Relaxed crystal structures

Ta3Cu2 (I4/mmm), relaxed in optB86b-vdW:
{"group": "I4/mmm", "cell": {"a": 3.268, "c": 14.573}, "sites": [["Ta", "2a", 0, 0, 0], ["Ta", "4e", 0, 0, 0.3914], ["Cu", "4e", 0, 0, 0.2075]]}

Ca2CdN2 (I4/mmm), relaxed in optB86b-vdW:
{"group": "I4/mmm", "cell": {"a": 3.554, "c": 13.399}, "sites": [["Ca", "4e", 0, 0, 0.3309], ["Cd", "2a", 0, 0, 0], ["N", "4e", 0, 0, 0.1536]]}

La3Mg2 (I4/mmm), relaxed in optB86b-vdW:
{"group": "I4/mmm", "cell": {"a": 3.9, "c": 20.623}, "sites": [["La", "2a", 0, 0, 0], ["La", "4e", 0, 0, 0.1918], ["Mg", "4e", 0, 0, 0.4033]]}

La4Mg (I4/mmm), relaxed in optB86b-vdW:
{"group": "I4/mmm", "cell": {"a": 3.726, "c": 23.869}, "sites": [["La", "4e", 0, 0, 0.1972], ["La", "4e", 0, 0, 0.4086], ["Mg", "2a", 0, 0, 0]]}

Sc2BC2 (I4/mmm), relaxed in optB86b-vdW:
{"group": "I4/mmm", "cell": {"a": 3.316, "c": 10.635}, "sites": [["Sc", "4e", 0, 0, 0.3483], ["B", "2a", 0, 0, 0], ["C", "4e", 0, 0, 0.1395]]}

Ta2Mo3 (I4/mmm), relaxed in optB86b-vdW:
{"group": "I4/mmm", "cell": {"a": 3.193, "c": 16.05}, "sites": [["Ta", "4e", 0, 0, 0.4007], ["Mo", "2a", 0, 0, 0], ["Mo", "4e", 0, 0, 0.2032]]}

Ta3Nb2 (I4/mmm), relaxed in optB86b-vdW:
{"group": "I4/mmm", "cell": {"a": 3.293, "c": 16.452}, "sites": [["Ta", "2a", 0, 0, 0], ["Ta", "4e", 0, 0, 0.1996], ["Nb", "4e", 0, 0, 0.4]]}

Ti3Nb2 (I4/mmm), relaxed in optB86b-vdW:
{"group": "I4/mmm", "cell": {"a": 3.428, "c": 14.515}, "sites": [["Ti", "2a", 0, 0, 0], ["Ti", "4e", 0, 0, 0.1985], ["Nb", "4e", 0, 0, 0.3973]]}

Sr2CuN2 (I4/mmm), relaxed in optB86b-vdW:
{"group": "I4/mmm", "cell": {"a": 3.783, "c": 12.629}, "sites": [["Sr", "4e", 0, 0, 0.348], ["Cu", "2a", 0, 0, 0], ["N", "4e", 0, 0, 0.1431]]}
